Relaxed structures from a DFT study of MoNBr3 adsorbed on Mo/N-terminated β-Mo2N(001)

They can include metastable forms and reference structures, such as a clean host or a free molecule. Learned potentials proposed many of the starting structures, and made any amorphous part.

A slab (Br3Mo73N37), relaxed in rev-vdW-DF2 with the first 72 atoms held:
113
Lattice="12.0037 0 0 -3.0009 9.0027 0 0 0 25" pbc="T T F"
Mo 1.511 1.5 6
Mo 7.512 1.5 6
Mo -1.49 4.501 6
Mo 4.511 4.501 6
Mo 1.51 7.502 6
Mo 7.512 7.502 6
N 0.01 0 6.094
N 6.012 0 6.094
N 3.011 3.001 6.094
N 9.013 3.001 6.094
N 0.01 6.002 6.094
N 6.012 6.002 6.094
Mo 4.511 1.5 6.188
Mo 10.513 1.5 6.188
Mo 1.511 4.501 6.188
Mo 7.512 4.501 6.188
Mo -1.49 7.502 6.188
Mo 4.511 7.502 6.188
Mo 3.011 0 7.997
Mo 9.013 0 7.997
Mo 0.01 3.001 7.997
Mo 6.012 3.001 7.997
Mo 3.011 6.002 7.997
Mo 9.013 6.002 7.997
N 1.511 1.5 8.091
N 7.512 1.5 8.091
N -1.49 4.501 8.091
N 4.511 4.501 8.091
N 1.51 7.502 8.091
N 7.512 7.502 8.091
Mo 0.01 0 8.185
Mo 6.012 0 8.185
Mo 3.011 3.001 8.185
Mo 9.013 3.001 8.185
Mo 0.01 6.002 8.185
Mo 6.012 6.002 8.185
Mo 4.511 1.5 9.993
Mo 10.513 1.5 9.993
Mo 1.511 4.501 9.993
Mo 7.512 4.501 9.993
Mo -1.49 7.502 9.993
Mo 4.511 7.502 9.993
N 3.011 0 10.088
N 9.013 0 10.088
N 0.01 3.001 10.088
N 6.012 3.001 10.088
N 3.011 6.002 10.088
N 9.013 6.002 10.088
Mo 1.511 1.5 10.182
Mo 7.512 1.5 10.182
Mo -1.49 4.501 10.182
Mo 4.511 4.501 10.182
Mo 1.51 7.502 10.182
Mo 7.512 7.502 10.182
Mo 0.01 0 11.99
Mo 6.012 0 11.99
Mo 3.011 3.001 11.99
Mo 9.013 3.001 11.99
Mo 0.01 6.002 11.99
Mo 6.012 6.002 11.99
N 4.511 1.5 12.084
N 10.513 1.5 12.084
N 1.511 4.501 12.084
N 7.512 4.501 12.084
N -1.49 7.502 12.084
N 4.511 7.502 12.084
Mo 3.011 0 12.178
Mo 9.013 0 12.178
Mo 0.01 3.001 12.178
Mo 6.012 3.001 12.178
Mo 3.011 6.002 12.178
Mo 9.013 6.002 12.178
N 5.998 0.009 14.047
N 9.013 2.999 14.037
N 6.004 6.013 14.037
N -2.979 8.995 14.049
Mo 7.526 1.523 14.144
N 3.01 3.003 14.056
Mo 4.531 4.513 14.137
Mo 10.495 4.488 14.13
N 0.012 6.002 14.051
Mo 7.507 7.479 14.135
Mo 1.517 1.497 14.163
Mo -1.462 7.525 14.248
Mo 1.508 7.499 14.163
Mo 4.482 1.481 14.251
Mo 10.506 1.483 14.261
Mo 1.512 4.506 14.264
Mo 7.513 4.498 14.258
Mo 4.507 7.523 14.263
Mo 0.01 0.036 16.04
Mo 3.01 0.005 15.965
Mo 0.025 3.002 15.969
Mo 2.971 2.994 16.05
Mo 0.036 6.016 16.047
Mo 2.998 6.006 15.979
Mo 2.998 8.983 16.037
Mo 6.008 9 15.974
Mo 6.029 3.035 16.071
Mo 6.042 5.982 16.12
Mo 8.991 5.973 16.061
N 7.505 1.449 16.248
Mo 8.944 3.057 16.189
N -1.428 4.486 16.226
N 4.452 4.516 16.221
N 7.518 7.547 16.224
N 1.516 1.489 16.361
N 1.498 7.518 16.354
N 8.862 3.151 18.236
Mo 7.641 4.388 18.164
Br 9.298 6.32 18.64
Br 5.688 2.763 18.653
Br 5.676 6.372 18.69

A slab (Br3Mo73N37), relaxed in rev-vdW-DF2 with the first 72 atoms held:
113
Lattice="12.0037 0 0 -3.0009 9.0027 0 0 0 25" pbc="T T F"
Mo 1.511 1.5 6
Mo 7.512 1.5 6
Mo -1.49 4.501 6
Mo 4.511 4.501 6
Mo 1.51 7.502 6
Mo 7.512 7.502 6
N 0.01 0 6.094
N 6.012 0 6.094
N 3.011 3.001 6.094
N 9.013 3.001 6.094
N 0.01 6.002 6.094
N 6.012 6.002 6.094
Mo 4.511 1.5 6.188
Mo 10.513 1.5 6.188
Mo 1.511 4.501 6.188
Mo 7.512 4.501 6.188
Mo -1.49 7.502 6.188
Mo 4.511 7.502 6.188
Mo 3.011 0 7.997
Mo 9.013 0 7.997
Mo 0.01 3.001 7.997
Mo 6.012 3.001 7.997
Mo 3.011 6.002 7.997
Mo 9.013 6.002 7.997
N 1.511 1.5 8.091
N 7.512 1.5 8.091
N -1.49 4.501 8.091
N 4.511 4.501 8.091
N 1.51 7.502 8.091
N 7.512 7.502 8.091
Mo 0.01 0 8.185
Mo 6.012 0 8.185
Mo 3.011 3.001 8.185
Mo 9.013 3.001 8.185
Mo 0.01 6.002 8.185
Mo 6.012 6.002 8.185
Mo 4.511 1.5 9.993
Mo 10.513 1.5 9.993
Mo 1.511 4.501 9.993
Mo 7.512 4.501 9.993
Mo -1.49 7.502 9.993
Mo 4.511 7.502 9.993
N 3.011 0 10.088
N 9.013 0 10.088
N 0.01 3.001 10.088
N 6.012 3.001 10.088
N 3.011 6.002 10.088
N 9.013 6.002 10.088
Mo 1.511 1.5 10.182
Mo 7.512 1.5 10.182
Mo -1.49 4.501 10.182
Mo 4.511 4.501 10.182
Mo 1.51 7.502 10.182
Mo 7.512 7.502 10.182
Mo 0.01 0 11.99
Mo 6.012 0 11.99
Mo 3.011 3.001 11.99
Mo 9.013 3.001 11.99
Mo 0.01 6.002 11.99
Mo 6.012 6.002 11.99
N 4.511 1.5 12.084
N 10.513 1.5 12.084
N 1.511 4.501 12.084
N 7.512 4.501 12.084
N -1.49 7.502 12.084
N 4.511 7.502 12.084
Mo 3.011 0 12.178
Mo 9.013 0 12.178
Mo 0.01 3.001 12.178
Mo 6.012 3.001 12.178
Mo 3.011 6.002 12.178
Mo 9.013 6.002 12.178
N 9.004 3.004 14.04
N -2.987 8.993 14.04
N 6.007 0.002 14.056
Mo 1.492 1.492 14.13
Mo 7.518 1.518 14.126
N 3.011 3.001 14.056
Mo 10.507 4.477 14.132
N 0.023 5.989 14.052
N 5.997 6.013 14.051
Mo 7.53 7.513 14.129
Mo 10.524 1.511 14.229
Mo 4.498 4.505 14.164
Mo 1.515 7.5 14.164
Mo 4.512 1.505 14.269
Mo 1.53 4.513 14.265
Mo 7.515 4.528 14.252
Mo -1.491 7.474 14.258
Mo 4.468 7.471 14.25
Mo 3.018 0.006 15.971
Mo 6.004 3.006 15.973
Mo 0.028 6.032 16.044
Mo 3.019 6.013 15.97
Mo 5.999 5.976 16.039
Mo 9.015 5.994 15.966
Mo 2.976 8.988 16.05
Mo 9.038 0.035 16.119
Mo 11.958 0.042 16.11
Mo 0.008 2.989 16.064
Mo 3.05 3.016 16.053
Mo 9.064 2.958 16.109
N 1.569 1.49 16.215
N 7.44 1.523 16.226
N -1.48 4.545 16.224
N 7.518 7.441 16.236
N 4.5 4.52 16.361
N 1.518 7.493 16.361
N 9.143 0.144 18.138
Mo 10.383 1.371 18.137
Br 0.349 3.327 18.649
Br 8.736 3.319 18.677
Br -2.684 8.719 18.677
